Relaxed structures: Im-3m Fe(110) on P41212 SiO2(100)

6 cells of Fe(110) on 1 of SiO2(100), with [1-1-1] along [010]; the film is strained by +0.2% and −2.0% in the plane and +1.0% along its normal. The learned potential PET-MAD placed the film on the substrate, for up to three pairs of terminations. DFT then relaxed up to 6 Å on each side of the interface, with the rest of the substrate held and the rest of the film rigid, and the same atoms of each slab alone.

The strained slab of Im-3m Fe(110) alone (Fe36), relaxed in r2SCAN+rVV10:
36
Lattice="4.9536 0 0 0 6.8552 0 0 0 24" pbc="T T F"
Fe 0.349 0.142 6.934
Fe 2.826 0.142 6.934
Fe 2 2.427 6.934
Fe 4.477 2.427 6.934
Fe 1.174 4.712 6.934
Fe 3.651 4.712 6.934
Fe 1.174 1.285 8.948
Fe 3.651 1.285 8.948
Fe 0.349 3.57 8.948
Fe 2.826 3.57 8.948
Fe 2 5.855 8.948
Fe 4.477 5.855 8.948
Fe 0.349 0.142 10.981
Fe 2.826 0.142 10.981
Fe 2 2.427 10.981
Fe 4.477 2.427 10.981
Fe 1.174 4.712 10.981
Fe 3.651 4.712 10.981
Fe 1.174 1.285 13.019
Fe 3.651 1.285 13.019
Fe 0.349 3.57 13.019
Fe 2.826 3.57 13.019
Fe 2 5.855 13.019
Fe 4.477 5.855 13.019
Fe 0.349 0.142 15.058
Fe 2.826 0.142 15.058
Fe 2 2.427 15.058
Fe 4.477 2.427 15.058
Fe 1.174 4.712 15.058
Fe 3.651 4.712 15.058
Fe 1.174 1.285 17.097
Fe 3.651 1.285 17.097
Fe 0.349 3.57 17.097
Fe 2.826 3.57 17.097
Fe 2 5.855 17.097
Fe 4.477 5.855 17.097

The interface (Fe36O32Si16), relaxed in r2SCAN+rVV10:
84
Lattice="4.9536 0 0 0 6.8552 0 0 0 46.08" pbc="T T F"
O 3.676 0.324 7.029
Si 3.956 0.175 8.506
O 0.573 6.581 8.976
O 3.128 5.717 9.289
O 3.649 1.395 9.576
Si 1.604 5.606 9.581
O 1.16 4.533 10.629
Si 3.381 1.703 11.114
O 1.815 2.079 11.349
O 4.274 2.967 11.594
Si 0.876 3.332 11.705
O 3.744 0.414 12.028
O 1.174 3.877 13.179
Si 3.989 0 13.575
O 0.569 6.405 13.785
O 3.046 5.591 13.913
Si 1.513 5.141 14.123
O 3.651 1.264 14.518
O 1.302 4.691 15.656
Si 3.441 1.714 16.051
O 1.908 2.164 16.261
O 4.385 2.978 16.39
Si 0.964 3.428 16.6
O 3.779 0.45 16.995
O 1.174 3.877 18.133
Si 3.989 0 18.528
O 0.569 6.405 18.738
O 3.046 5.591 18.866
Si 1.513 5.141 19.076
O 3.651 1.264 19.472
O 1.302 4.691 20.61
Si 3.441 1.714 21.005
O 1.908 2.164 21.215
O 4.385 2.978 21.343
Si 0.964 3.428 21.553
O 3.753 0.587 22.111
O 1.241 3.855 23.068
O 0.763 6.447 23.416
Si 4.147 6.829 23.558
O 3.229 5.496 23.719
Si 1.655 5.188 23.872
O 3.967 0.877 24.879
O 1.28 4.833 25.393
O 2.084 2.26 25.862
Si 1.106 3.474 26.225
Si 3.545 1.589 26.313
O 4.521 2.977 26.326
O 1.44 4.044 27.733
Fe 3.691 0.593 28.636
Fe 4.576 2.801 28.715
Fe 1.226 0.559 28.776
Fe 2.87 5.194 28.762
Fe 0.324 5.203 28.885
Fe 2.153 2.75 28.993
Fe 0.406 1.696 30.837
Fe 3.691 3.973 30.827
Fe 2.017 6.257 30.83
Fe 4.48 6.288 30.817
Fe 2.899 1.652 30.886
Fe 1.202 3.983 30.895
Fe 1.205 0.537 32.863
Fe 3.688 0.53 32.875
Fe 2.037 2.821 32.883
Fe 4.511 2.821 32.874
Fe 0.364 5.115 32.871
Fe 2.85 5.107 32.866
Fe 0.377 1.675 34.897
Fe 2.854 1.675 34.897
Fe 1.203 3.961 34.897
Fe 3.679 3.961 34.897
Fe 2.028 6.246 34.897
Fe 4.505 6.246 34.897
Fe 1.203 0.533 36.936
Fe 3.679 0.533 36.936
Fe 2.028 2.818 36.936
Fe 4.505 2.818 36.936
Fe 0.377 5.103 36.936
Fe 2.854 5.103 36.936
Fe 0.377 1.675 38.974
Fe 2.854 1.675 38.974
Fe 1.203 3.961 38.974
Fe 3.679 3.961 38.974
Fe 2.028 6.246 38.974
Fe 4.505 6.246 38.974
